Relaxed surfaces of Sr3Tc4O12 (R-3m)

Miller indices refer to the conventional cell with roughly a = 5.5 Å, c = 27.0 Å. A slab's termination, or an adsorbate's site, needn't be the most stable one. Unless it was free, the lattice is the bulk crystal's, which may come from another functional.

A (10-14) slab (36 O, 9 Sr and 12 Tc atoms, net moment 0.4 μB), relaxed in r2SCAN with the first 19 atoms held:
57
Lattice="5.5186 0 0 0 11.0413 0 0 0 25.2333" pbc="T T F"
Tc 2.759 0.042 11.609
Tc 0 2.804 11.609
O 1.38 4.146 11.636
O 4.139 4.146 11.636
O 1.414 6.918 11.603
O 4.105 6.918 11.603
O 1.38 9.666 11.636
O 4.139 9.666 11.636
O 1.346 1.373 11.668
O 4.173 1.373 11.668
Tc 2.759 5.488 11.663
Tc 0 8.249 11.662
Sr 2.759 2.826 13.544
Sr 0 0.004 13.587
O 2.759 0.004 13.587
O 0 2.718 13.571
O 2.759 5.525 13.587
Sr 2.759 8.224 13.63
O 0 8.331 13.603
O 1.366 1.375 7.63
O 4.152 1.375 7.63
O 1.366 4.161 7.644
O 4.152 4.161 7.644
Tc 2.759 0.077 7.75
O 1.378 6.895 7.691
O 4.141 6.895 7.691
Tc 0 8.284 7.74
O 1.377 9.676 7.673
O 4.142 9.676 7.673
Tc 0 2.773 7.777
Tc 2.759 5.455 7.771
Sr 0 0.075 9.612
O 0 2.761 9.639
O 2.759 5.628 9.647
O 0 8.302 9.636
Sr 2.759 8.281 9.58
O 2.759 10.945 9.626
Sr 0 5.465 9.672
O 1.372 1.384 15.548
O 4.147 1.384 15.548
Tc 0 2.799 15.548
O 1.417 4.122 15.543
O 4.101 4.122 15.543
Tc 2.759 5.551 15.547
O 1.376 6.908 15.543
O 4.143 6.908 15.543
O 1.332 9.69 15.52
O 4.187 9.69 15.52
Tc 0 8.248 15.62
Tc 2.759 11.021 15.626
Sr 2.759 2.771 17.331
Sr 0 5.544 17.258
Sr 0 10.992 17.349
O 2.759 5.36 17.437
O 0 8.29 17.412
O 2.759 0.205 17.525
O 0 2.808 17.523

A (10-17) slab (48 O, 12 Sr and 16 Tc atoms, net moment 1.8 μB), relaxed in r2SCAN with the first 25 atoms held:
76
Lattice="5.5186 0 0 -2.7593 14.3409 0 0 0 27.4199" pbc="T T F"
Tc 0 2.097 11.833
O 1.414 0.801 12.138
O 4.105 0.801 12.138
Sr 2.759 8.016 12.114
O 0 7.92 12.17
Tc 0 13.781 12.585
Sr 0 5.312 12.924
O 2.759 5.312 12.924
O -1.38 12.483 12.924
O 1.38 12.483 12.924
Tc 2.759 11.184 13.263
Sr 2.759 2.609 13.734
O 0 2.705 13.678
O -1.414 9.824 13.71
O 1.414 9.824 13.71
Tc 0 8.527 14.015
O 2.759 0 14.426
O -1.38 7.17 14.426
O 1.38 7.17 14.426
Tc 2.759 5.814 14.838
O 1.346 4.517 15.143
O 4.173 4.517 15.143
Sr 0 11.732 15.119
O 2.759 11.636 15.175
Tc 0 3.157 15.59
O 0.072 2.367 7.091
Sr 0.036 9.382 7.983
Tc -0.057 0.931 8.059
O 1.125 14.339 8.156
O -1.447 14.089 8.326
O 0.026 6.948 8.376
O -1.319 11.319 8.745
O 1.414 11.431 8.762
Tc -0.014 12.739 8.766
Sr 0.016 4.521 8.955
O 2.792 4.047 9.177
Tc 2.776 10.154 9.586
O -0.042 1.558 9.84
O -1.419 8.771 9.81
O 1.399 8.821 9.847
Sr 2.749 1.658 10.026
Tc 0.013 7.423 10.214
O 0.043 13.343 10.548
O 1.386 6.09 10.649
O 4.212 6.041 10.665
Tc 2.768 4.767 10.929
Sr 2.761 13.272 10.882
O 2.769 10.793 11.321
O 1.354 3.442 11.379
O 4.108 3.411 11.444
O 1.366 1.843 16.037
O 4.111 1.864 15.993
O -0.024 8.981 15.987
Sr 2.745 9.096 15.969
Tc 2.784 0.548 16.326
Sr 0.012 6.412 16.562
O 1.434 13.517 16.626
O 2.772 6.398 16.731
O -1.257 13.431 16.666
Tc 2.77 12.218 17.058
O 1.248 10.914 17.332
O -1.435 10.806 17.398
O -0.049 3.818 17.469
Tc -0.004 9.501 17.962
Sr 0.027 1.039 18.098
O 2.801 0.778 18.194
O -1.288 8.083 18.218
O 1.426 8.253 18.156
Tc 2.746 6.852 18.542
Sr 0.017 12.656 18.78
O 2.781 12.896 18.807
O 1.255 5.671 19.082
Tc -0.076 4.42 19.191
O 3.952 5.472 19.268
O -0.032 10.18 19.545
O 0.023 2.966 20.117

A (0001) slab (24 O, 6 Sr and 8 Tc atoms, net moment 0.1 μB), relaxed in r2SCAN with the first 19 atoms held:
38
Lattice="5.5186 0 0 -2.7593 4.7792 0 0 0 32.3351" pbc="T T F"
Tc 2.759 1.593 12.116
O 1.38 0.797 13.289
O 4.139 0.797 13.289
Sr 0 3.186 13.289
O 2.759 3.186 13.289
Tc 0 0 14.462
O 0 1.632 15.514
O -1.346 3.963 15.514
O 1.346 3.963 15.514
Sr 2.759 1.593 15.618
Tc 0 3.186 16.717
O 2.759 0 17.797
O -1.38 2.39 17.797
O 1.38 2.39 17.797
Tc 2.759 1.593 18.878
Sr 0 3.186 19.977
O 1.414 0.816 20.08
O 4.105 0.816 20.08
O 2.759 3.147 20.08
Tc 0 0 8.098
O 0 1.686 8.56
O -1.299 3.936 8.56
O 1.299 3.936 8.56
Tc 0 3.186 9.839
O -1.351 2.406 11.025
O 1.351 2.406 11.025
O 0 4.747 11.025
Sr 0 0 11.189
Tc 0 0 21.104
O 0 1.589 22.316
O -1.383 3.985 22.316
O 1.383 3.985 22.316
Sr 2.759 1.593 22.373
Tc 0 3.186 23.576
Sr 0 0 24.454
O -1.346 2.409 24.476
O 1.346 2.409 24.476
O 0 4.741 24.476
